Relaxed structures from a DFT study of the reaction SiH4(g) → SiH3* + H* (dissociative adsorption; SiH3 goes to the P atom and H to the Ga atom) at two bonded surface atoms (bare Ga and bare P) on clean GaP(110)

They can include metastable forms, forms that only their symmetry keeps from distorting, and reference structures, such as a clean host or a free molecule. Many lattices were held, and may come from another functional. Learned potentials proposed many of the starting structures, and made any amorphous part.

A slab (30 Ga, 16 H, 30 P and 1 Si atoms), relaxed in r2SCAN+rVV10 with the first 24 atoms held:
77
Lattice="11.5332 0 0 0 10.8736 0 0 0 25" pbc="T T F"
H 1.922 3.625 6
H 5.767 3.625 6
H 9.611 3.625 6
H 1.922 9.062 6
H 5.767 9.062 6
H 9.611 9.062 6
H 0 0.534 6.114
H 3.844 0.534 6.114
H 7.689 0.534 6.114
H 0 5.97 6.114
H 3.844 5.97 6.114
H 7.689 5.97 6.114
P 0 1.359 7.282
P 3.844 1.359 7.282
P 7.689 1.359 7.282
Ga 1.922 2.718 7.282
Ga 5.767 2.718 7.282
Ga 9.611 2.718 7.282
P 0 6.796 7.282
P 3.844 6.796 7.282
P 7.689 6.796 7.282
Ga 1.922 8.155 7.282
Ga 5.767 8.155 7.282
Ga 9.611 8.155 7.282
P 1.923 4.014 9.218
P 5.767 4.013 9.215
P 9.611 4.014 9.217
Ga 0 5.373 9.179
Ga 3.846 5.373 9.178
Ga 7.688 5.373 9.179
P 1.922 9.449 9.216
P 9.612 9.449 9.218
P 5.767 9.451 9.216
Ga 0.001 10.81 9.179
Ga 3.844 10.81 9.179
Ga 7.69 10.81 9.179
P 0.001 1.278 11.126
P 3.845 1.276 11.123
P 7.69 1.278 11.124
Ga 1.924 2.645 11.114
Ga 5.767 2.644 11.111
Ga 9.611 2.645 11.113
P 3.845 6.715 11.122
P 7.69 6.714 11.125
P 11.532 6.712 11.127
Ga 1.921 8.081 11.112
Ga 5.768 8.084 11.113
Ga 9.611 8.085 11.118
P 1.925 4.021 13.045
P 5.765 4.017 13.025
P 9.609 4.02 13.043
P 1.923 9.461 13.036
P 5.772 9.47 13.034
P 9.607 9.466 13.046
Ga 0 5.378 13.109
Ga 3.85 5.383 13.102
Ga 7.684 5.38 13.108
Ga -0.001 10.823 13.113
Ga 3.846 10.824 13.11
Ga 7.688 10.842 13.12
Ga 1.922 2.271 14.569
Ga 5.756 2.347 14.646
Ga 9.605 2.276 14.572
Ga 1.916 7.715 14.557
Ga 5.779 7.724 14.55
Ga 9.616 7.712 14.562
P 3.853 6.591 15.149
P 3.84 1.129 15.157
P 11.53 1.139 15.169
P 7.682 1.15 15.173
P 0.002 6.57 15.165
P 7.69 6.577 15.162
H 5.689 3.794 16.089
H 3.594 3.838 17.295
Si 5.06 3.893 17.458
H 5.519 5.173 18.036
H 5.555 2.735 18.234

A slab (30 Ga, 16 H, 30 P and 1 Si atoms), relaxed in r2SCAN+rVV10 with the first 24 atoms held:
77
Lattice="11.5332 0 0 0 10.8736 0 0 0 25" pbc="T T F"
H 1.922 3.625 6
H 5.767 3.625 6
H 9.611 3.625 6
H 1.922 9.062 6
H 5.767 9.062 6
H 9.611 9.062 6
H 0 0.534 6.114
H 3.844 0.534 6.114
H 7.689 0.534 6.114
H 0 5.97 6.114
H 3.844 5.97 6.114
H 7.689 5.97 6.114
P 0 1.359 7.282
P 3.844 1.359 7.282
P 7.689 1.359 7.282
Ga 1.922 2.718 7.282
Ga 5.767 2.718 7.282
Ga 9.611 2.718 7.282
P 0 6.796 7.282
P 3.844 6.796 7.282
P 7.689 6.796 7.282
Ga 1.922 8.155 7.282
Ga 5.767 8.155 7.282
Ga 9.611 8.155 7.282
P 1.923 4.013 9.219
P 5.767 4.013 9.22
P 9.611 4.021 9.214
Ga 0.006 5.371 9.174
Ga 3.845 5.372 9.181
Ga 7.684 5.371 9.174
P 1.923 9.447 9.218
P 5.767 9.447 9.219
P 9.611 9.444 9.217
Ga 3.845 10.806 9.171
Ga 7.691 10.811 9.18
Ga 11.532 10.81 9.18
P 3.847 1.332 11.081
P 7.697 1.294 11.114
P 11.529 1.296 11.113
Ga 1.908 2.675 11.14
Ga 5.786 2.676 11.142
Ga 9.612 2.663 11.117
P 0.008 6.691 11.13
P 3.846 6.692 11.144
P 7.684 6.69 11.131
Ga 9.612 8.049 11.096
Ga 1.925 8.07 11.109
Ga 5.766 8.07 11.11
P 9.613 9.435 12.989
P 1.913 9.508 12.998
P 5.782 9.506 13.001
Ga 3.848 10.835 12.973
P 1.928 3.981 13.098
P 5.766 3.977 13.102
P 9.612 4.005 13.075
Ga 0.015 5.364 13.126
Ga 7.676 5.365 13.129
Ga 7.724 10.829 13.075
Ga 11.501 10.828 13.072
Ga 3.849 5.377 13.157
Ga 9.616 7.72 14.538
Ga 1.905 7.778 14.52
Ga 5.792 7.778 14.525
Ga 9.613 2.232 14.582
Ga 1.757 2.345 14.782
Ga 5.935 2.352 14.799
P 3.845 1.057 15.125
P 0.016 6.608 15.15
P 3.848 6.712 15.133
P 7.758 1.01 15.172
P 11.468 1.009 15.169
P 7.683 6.609 15.154
H 3.842 4.358 15.791
Si 3.834 2.979 16.308
H 2.091 3.098 16.271
H 5.597 3.106 16.273
H 3.843 2.732 17.764

A slab (30 Ga, 16 H, 30 P and 1 Si atoms), relaxed in r2SCAN+rVV10 with the first 24 atoms held:
77
Lattice="11.5332 0 0 0 10.8736 0 0 0 25" pbc="T T F"
H 1.922 3.625 6
H 5.767 3.625 6
H 9.611 3.625 6
H 1.922 9.062 6
H 5.767 9.062 6
H 9.611 9.062 6
H 0 0.534 6.114
H 3.844 0.534 6.114
H 7.689 0.534 6.114
H 0 5.97 6.114
H 3.844 5.97 6.114
H 7.689 5.97 6.114
P 0 1.359 7.282
P 3.844 1.359 7.282
P 7.689 1.359 7.282
Ga 1.922 2.718 7.282
Ga 5.767 2.718 7.282
Ga 9.611 2.718 7.282
P 0 6.796 7.282
P 3.844 6.796 7.282
P 7.689 6.796 7.282
Ga 1.922 8.155 7.282
Ga 5.767 8.155 7.282
Ga 9.611 8.155 7.282
P 1.922 4.018 9.214
P 5.768 4.008 9.224
P 9.61 4.011 9.219
Ga 3.851 5.372 9.18
Ga 7.686 5.371 9.178
Ga 11.529 5.373 9.177
P 1.921 9.447 9.218
P 5.768 9.447 9.22
P 9.61 9.451 9.216
Ga 3.846 10.803 9.165
Ga 7.688 10.812 9.18
Ga 11.532 10.808 9.179
P 3.85 1.296 11.088
P 7.689 1.279 11.121
P 11.53 1.277 11.127
Ga 1.915 2.645 11.104
Ga 9.607 2.649 11.122
Ga 5.783 2.66 11.144
P 3.845 6.705 11.133
P 7.693 6.711 11.124
P 11.525 6.715 11.12
Ga 1.922 8.07 11.11
Ga 5.77 8.074 11.115
Ga 9.607 8.088 11.116
P 1.92 4.046 13.02
P 1.92 9.452 13.035
P 5.785 9.457 13.043
P 9.592 9.471 13.039
Ga 3.857 10.779 12.987
Ga 7.681 -0.001 13.131
P 5.776 3.979 13.072
P 9.601 4.015 13.058
Ga 3.89 5.373 13.122
Ga 7.664 5.378 13.106
Ga 11.514 5.392 13.103
Ga 11.526 10.808 13.099
Ga 1.773 2.326 14.535
Ga 9.569 2.263 14.591
Ga 1.925 7.707 14.566
Ga 5.764 7.71 14.575
Ga 9.599 7.721 14.558
P 3.872 1.348 14.877
Ga 5.919 2.692 15.052
P 7.672 1.132 15.181
P 11.497 1.11 15.181
P 3.842 6.571 15.17
P 7.689 6.575 15.165
P 11.525 6.582 15.158
H 5.731 3.567 16.322
H 2.486 9.924 16.398
H 4.9 9.859 16.494
Si 3.712 10.752 16.557
H 3.683 0.583 17.858

A slab (30 Ga, 16 H, 30 P and 1 Si atoms), relaxed in r2SCAN+rVV10 with the first 24 atoms held:
77
Lattice="11.5332 0 0 0 10.8736 0 0 0 25" pbc="T T F"
H 1.922 3.625 6
H 5.767 3.625 6
H 9.611 3.625 6
H 1.922 9.062 6
H 5.767 9.062 6
H 9.611 9.062 6
H 0 0.534 6.114
H 3.844 0.534 6.114
H 7.689 0.534 6.114
H 0 5.97 6.114
H 3.844 5.97 6.114
H 7.689 5.97 6.114
P 0 1.359 7.282
P 3.844 1.359 7.282
P 7.689 1.359 7.282
Ga 1.922 2.718 7.282
Ga 5.767 2.718 7.282
Ga 9.611 2.718 7.282
P 0 6.796 7.282
P 3.844 6.796 7.282
P 7.689 6.796 7.282
Ga 1.922 8.155 7.282
Ga 5.767 8.155 7.282
Ga 9.611 8.155 7.282
P 1.921 4.012 9.218
P 5.766 4.012 9.215
P 9.61 4.012 9.218
Ga 3.844 5.371 9.177
Ga 7.688 5.372 9.178
Ga 11.532 5.372 9.178
P 1.921 9.449 9.216
P 9.611 9.449 9.217
P 5.767 9.45 9.217
Ga 3.844 10.808 9.178
Ga 7.69 10.809 9.18
Ga 11.531 10.809 9.178
P 0 1.273 11.126
P 3.845 1.274 11.124
P 7.69 1.276 11.125
Ga 1.923 2.641 11.113
Ga 5.767 2.641 11.109
Ga 9.612 2.643 11.115
P 3.843 6.714 11.121
P 7.688 6.712 11.124
P 11.531 6.711 11.126
Ga 1.919 8.08 11.112
Ga 5.767 8.082 11.113
Ga 9.609 8.081 11.115
P 1.923 4.017 13.044
P 5.765 4.016 13.02
P 9.609 4.019 13.044
P 1.925 9.457 13.038
P 5.77 9.467 13.036
P 9.606 9.461 13.041
Ga 0 5.376 13.107
Ga 3.849 5.378 13.098
Ga 7.683 5.378 13.105
Ga 0 10.814 13.109
Ga 3.846 10.824 13.113
Ga 7.688 10.836 13.12
Ga 1.916 2.266 14.567
Ga 5.754 2.348 14.641
Ga 9.602 2.271 14.568
Ga 1.916 7.71 14.557
Ga 5.775 7.719 14.55
Ga 9.615 7.709 14.558
P 3.851 6.583 15.149
P 3.838 1.133 15.159
P 7.678 1.148 15.17
P 11.526 1.131 15.162
P 0.001 6.568 15.164
P 7.69 6.575 15.159
H 5.713 3.794 16.076
H 3.664 3.835 17.359
Si 5.134 3.91 17.466
H 5.598 5.204 18.007
H 5.672 2.771 18.243

A slab (30 Ga, 16 H, 30 P and 1 Si atoms), relaxed in r2SCAN+rVV10 with the first 24 atoms held:
77
Lattice="11.5332 0 0 0 10.8736 0 0 0 25" pbc="T T F"
H 1.922 3.625 6
H 5.767 3.625 6
H 9.611 3.625 6
H 1.922 9.062 6
H 5.767 9.062 6
H 9.611 9.062 6
H 0 0.534 6.114
H 3.844 0.534 6.114
H 7.689 0.534 6.114
H 0 5.97 6.114
H 3.844 5.97 6.114
H 7.689 5.97 6.114
P 0 1.359 7.282
P 3.844 1.359 7.282
P 7.689 1.359 7.282
Ga 1.922 2.718 7.282
Ga 5.767 2.718 7.282
Ga 9.611 2.718 7.282
P 0 6.796 7.282
P 3.844 6.796 7.282
P 7.689 6.796 7.282
Ga 1.922 8.155 7.282
Ga 5.767 8.155 7.282
Ga 9.611 8.155 7.282
P 1.922 4.013 9.218
P 5.766 4.013 9.218
P 9.61 4.013 9.216
Ga -0.001 5.372 9.178
Ga 3.844 5.373 9.177
Ga 7.689 5.372 9.178
P 1.921 9.45 9.215
P 9.61 9.449 9.22
P 5.767 9.45 9.215
Ga 3.844 10.809 9.175
Ga 7.689 10.811 9.18
Ga 11.532 10.81 9.18
P 3.844 1.279 11.113
P 7.69 1.281 11.124
P 11.531 1.281 11.126
Ga 1.922 2.647 11.116
Ga 5.766 2.647 11.117
Ga 9.61 2.649 11.115
P 3.844 6.714 11.12
P 7.691 6.707 11.127
P 11.531 6.706 11.127
Ga 1.916 8.076 11.106
Ga 5.771 8.076 11.105
Ga 9.611 8.082 11.119
P 1.928 4.016 13.048
P 5.761 4.017 13.049
P 9.61 4.019 13.048
P 1.913 9.464 13.019
P 5.776 9.467 13.016
P 9.611 9.465 13.045
Ga 0.003 5.376 13.115
Ga 3.845 5.388 13.104
Ga 7.685 5.378 13.115
Ga 3.844 10.806 13.075
Ga 7.691 10.834 13.112
Ga 11.531 10.832 13.114
Ga 1.91 7.729 14.544
Ga 5.782 7.732 14.539
Ga 1.939 2.278 14.589
Ga 5.747 2.279 14.59
Ga 9.61 2.273 14.576
Ga 9.614 7.713 14.564
P 3.843 1.076 15.126
P 3.848 6.62 15.134
P 0.003 1.141 15.174
P 7.683 1.142 15.173
P 0.005 6.577 15.164
P 7.687 6.582 15.163
H 2.64 3.873 16.45
H 5.067 3.87 16.453
Si 3.852 3.888 17.321
H 3.851 2.661 18.151
H 3.854 5.097 18.172
